Relaxed crystal structures

ErMo3 (Fm-3m), relaxed in r2SCAN:
{"group": "Fm-3m", "cell": {"a": 6.521}, "sites": [["Er", "4a", 0, 0, 0], ["Mo", "4b", 0.5, 0.5, 0.5], ["Mo", "8c", 0.25, 0.25, 0.25]]}

ErMo3 (R-3m), relaxed in r2SCAN:
{"group": "R-3m", "cell": {"a": 5.549, "c": 25.653}, "sites": [["Er", "3a", 0, 0, 0], ["Er", "6c", 0, 0, 0.1443], ["Mo", "3b", 0, 0, 0.5], ["Mo", "6c", 0, 0, 0.3333], ["Mo", "18h", 0.5012, 0.4988, 0.0822]]}

ErMo3 (P4/nmm), relaxed in r2SCAN:
{"group": "P4/nmm", "origin": 2, "cell": {"a": 3.181, "c": 29.593}, "sites": [["Mo", "2c", 0.25, 0.25, 0.0271], ["Mo", "2c", 0.25, 0.25, 0.9213], ["Mo", "2c", 0.25, 0.25, 0.1331], ["Mo", "2c", 0.25, 0.25, 0.8157], ["Mo", "2c", 0.25, 0.25, 0.2393], ["Mo", "2c", 0.25, 0.25, 0.7115], ["Er", "2c", 0.25, 0.25, 0.3555], ["Er", "2c", 0.25, 0.25, 0.5454]]}

ErMo3 (P4/nmm), relaxed in r2SCAN:
{"group": "P4/nmm", "origin": 2, "cell": {"a": 3.174, "c": 148.758}, "sites": [["Mo", "2c", 0.25, 0.25, 0.0053], ["Mo", "2c", 0.25, 0.25, 0.9842], ["Mo", "2c", 0.25, 0.25, 0.0264], ["Mo", "2c", 0.25, 0.25, 0.9631], ["Mo", "2c", 0.25, 0.25, 0.0474], ["Mo", "2c", 0.25, 0.25, 0.942], ["Mo", "2c", 0.25, 0.25, 0.0685], ["Mo", "2c", 0.25, 0.25, 0.9209], ["Mo", "2c", 0.25, 0.25, 0.0896], ["Mo", "2c", 0.25, 0.25, 0.8998], ["Mo", "2c", 0.25, 0.25, 0.1107], ["Mo", "2c", 0.25, 0.25, 0.8787], ["Mo", "2c", 0.25, 0.25, 0.1318], ["Mo", "2c", 0.25, 0.25, 0.8577], ["Mo", "2c", 0.25, 0.25, 0.1529], ["Mo", "2c", 0.25, 0.25, 0.8366], ["Mo", "2c", 0.25, 0.25, 0.174], ["Mo", "2c", 0.25, 0.25, 0.8155], ["Mo", "2c", 0.25, 0.25, 0.1951], ["Mo", "2c", 0.25, 0.25, 0.7944], ["Mo", "2c", 0.25, 0.25, 0.2162], ["Mo", "2c", 0.25, 0.25, 0.7733], ["Mo", "2c", 0.25, 0.25, 0.2373], ["Mo", "2c", 0.25, 0.25, 0.7523], ["Mo", "2c", 0.25, 0.25, 0.2584], ["Mo", "2c", 0.25, 0.25, 0.7312], ["Mo", "2c", 0.25, 0.25, 0.2795], ["Mo", "2c", 0.25, 0.25, 0.7103], ["Mo", "2c", 0.25, 0.25, 0.3007], ["Mo", "2c", 0.25, 0.25, 0.6895], ["Er", "2c", 0.25, 0.25, 0.3239], ["Er", "2c", 0.25, 0.25, 0.6564], ["Er", "2c", 0.25, 0.25, 0.3619], ["Er", "2c", 0.25, 0.25, 0.6197], ["Er", "2c", 0.25, 0.25, 0.3988], ["Er", "2c", 0.25, 0.25, 0.5828], ["Er", "2c", 0.25, 0.25, 0.4356], ["Er", "2c", 0.25, 0.25, 0.546], ["Er", "2c", 0.25, 0.25, 0.4724], ["Er", "2c", 0.25, 0.25, 0.5092]]}

ErMo3 (P21/c), relaxed in r2SCAN:
{"group": "P2_1/c", "cell": {"a": 75.903, "b": 3.184, "c": 6.303, "beta": 89.38}, "sites": [["Mo", "4e", 0.0103, 0.25, 0.1237], ["Mo", "4e", 0.0311, 0.75, 0.3709], ["Mo", "4e", 0.0517, 0.25, 0.1183], ["Mo", "4e", 0.0725, 0.75, 0.3655], ["Mo", "4e", 0.0931, 0.25, 0.1129], ["Mo", "4e", 0.1139, 0.75, 0.3601], ["Mo", "4e", 0.1344, 0.25, 0.1075], ["Mo", "4e", 0.1553, 0.75, 0.3547], ["Mo", "4e", 0.1758, 0.25, 0.1021], ["Mo", "4e", 0.1967, 0.75, 0.3493], ["Mo", "4e", 0.2171, 0.25, 0.0967], ["Mo", "4e", 0.2382, 0.75, 0.3439], ["Mo", "4e", 0.2583, 0.25, 0.0913], ["Mo", "4e", 0.2797, 0.7503, 0.3386], ["Mo", "4e", 0.299, 0.2512, 0.0863], ["Er", "4e", 0.3253, 0.7525, 0.3337], ["Er", "4e", 0.3664, 0.0418, 0.583], ["Er", "4e", 0.4045, 0.9841, 0.2758], ["Er", "4e", 0.4426, 0.0064, 0.966], ["Er", "4e", 0.4809, -0.0023, 0.6545]]}

ErMo3 (P4/n), relaxed in r2SCAN:
{"group": "P4/n", "origin": 2, "cell": {"a": 7.044, "c": 31.458}, "sites": [["Mo", "2c", 0.25, 0.25, 0.0256], ["Mo", "8g", 0.6498, 0.4502, 0.0256], ["Mo", "2c", 0.25, 0.25, 0.9254], ["Mo", "8g", 0.6498, 0.4503, 0.9254], ["Mo", "2c", 0.25, 0.25, 0.1257], ["Mo", "8g", 0.6496, 0.45, 0.1261], ["Mo", "2c", 0.25, 0.25, 0.8251], ["Mo", "8g", 0.6502, 0.4499, 0.8256], ["Mo", "2c", 0.25, 0.25, 0.2247], ["Mo", "8g", 0.6482, 0.4509, 0.2269], ["Mo", "2c", 0.25, 0.25, 0.7255], ["Mo", "8g", 0.6536, 0.4507, 0.7282], ["Er", "8g", 0.3919, 0.554, 0.6642], ["Er", "2c", 0.25, 0.25, 0.4125], ["Er", "2c", 0.25, 0.25, 0.5784], ["Er", "4f", 0.25, 0.75, 0.4293], ["Er", "4e", 0, 0, 0.5]]}

ErMo3 (P21/m), relaxed in r2SCAN:
{"group": "P2_1/m", "cell": {"a": 75.953, "b": 3.184, "c": 6.302, "beta": 90.55}, "sites": [["Mo", "2e", 0.0103, 0.25, 0.1262], ["Mo", "2e", 0.0103, 0.25, 0.6262], ["Mo", "2e", 0.031, 0.75, 0.3786], ["Mo", "2e", 0.031, 0.75, 0.8786], ["Mo", "2e", 0.0517, 0.25, 0.131], ["Mo", "2e", 0.0517, 0.25, 0.631], ["Mo", "2e", 0.0724, 0.75, 0.3834], ["Mo", "2e", 0.0724, 0.75, 0.8834], ["Mo", "2e", 0.093, 0.25, 0.1357], ["Mo", "2e", 0.093, 0.25, 0.6357], ["Mo", "2e", 0.1138, 0.75, 0.3882], ["Mo", "2e", 0.1138, 0.75, 0.8882], ["Mo", "2e", 0.1344, 0.25, 0.1405], ["Mo", "2e", 0.1344, 0.25, 0.6405], ["Mo", "2e", 0.1552, 0.75, 0.393], ["Mo", "2e", 0.1552, 0.75, 0.893], ["Mo", "2e", 0.1757, 0.25, 0.1453], ["Mo", "2e", 0.1757, 0.25, 0.6453], ["Mo", "2e", 0.1966, 0.75, 0.3977], ["Mo", "2e", 0.1966, 0.75, 0.8978], ["Mo", "2e", 0.2169, 0.25, 0.1501], ["Mo", "2e", 0.217, 0.25, 0.6501], ["Mo", "2e", 0.2381, 0.75, 0.4025], ["Mo", "2e", 0.2381, 0.75, 0.9026], ["Mo", "2e", 0.2581, 0.25, 0.1548], ["Mo", "2e", 0.2582, 0.25, 0.6549], ["Mo", "2e", 0.2795, 0.75, 0.4075], ["Mo", "2e", 0.2795, 0.75, 0.9072], ["Mo", "2e", 0.2986, 0.25, 0.1597], ["Mo", "2e", 0.2989, 0.25, 0.6593], ["Er", "2e", 0.3251, 0.75, 0.4118], ["Er", "2e", 0.325, 0.75, 0.912], ["Er", "2e", 0.3653, 0.25, 0.6653], ["Er", "2e", 0.3677, 0.75, 0.1643], ["Er", "2e", 0.4047, 0.25, 0.9745], ["Er", "2e", 0.4046, 0.75, 0.4749], ["Er", "2e", 0.4426, 0.25, 0.2847], ["Er", "2e", 0.4427, 0.75, 0.7842], ["Er", "2e", 0.4809, 0.25, 0.5958], ["Er", "2e", 0.4809, 0.75, 0.0954]]}

ErMo3 (Pmc21), relaxed in r2SCAN:
{"group": "Pmc2_1", "cell": {"a": 68.181, "b": 3.184, "c": 6.308}, "sites": [["Er", "2a", 0, 0.2449, 0], ["Er", "4c", 0.0424, 0.7398, 0.1922], ["Er", "4c", 0.0847, 0.2309, 0.3868], ["Er", "4c", 0.1272, 0.6958, 0.1896], ["Er", "4c", 0.1726, -0.0013, 0.4451], ["Mo", "2b", 0.5, 0, 0.4444], ["Mo", "4c", 0.2018, 0.5012, 0.1944], ["Mo", "4c", 0.2232, -0.0002, 0.4443], ["Mo", "4c", 0.2471, 0.4999, 0.6943], ["Mo", "4c", 0.2694, -0.0002, 0.9443], ["Mo", "4c", 0.293, 0.5, 0.1944], ["Mo", "4c", 0.3156, 0, 0.4443], ["Mo", "4c", 0.3389, 0.5001, 0.1943], ["Mo", "4c", 0.3617, 0.0001, 0.4444], ["Mo", "4c", 0.3849, 0.5, 0.1944], ["Mo", "4c", 0.4078, 0, 0.4444], ["Mo", "4c", 0.4309, 0.5, 0.1944], ["Mo", "4c", 0.4539, 0, 0.4444], ["Mo", "4c", 0.477, 0.5, 0.1944]]}
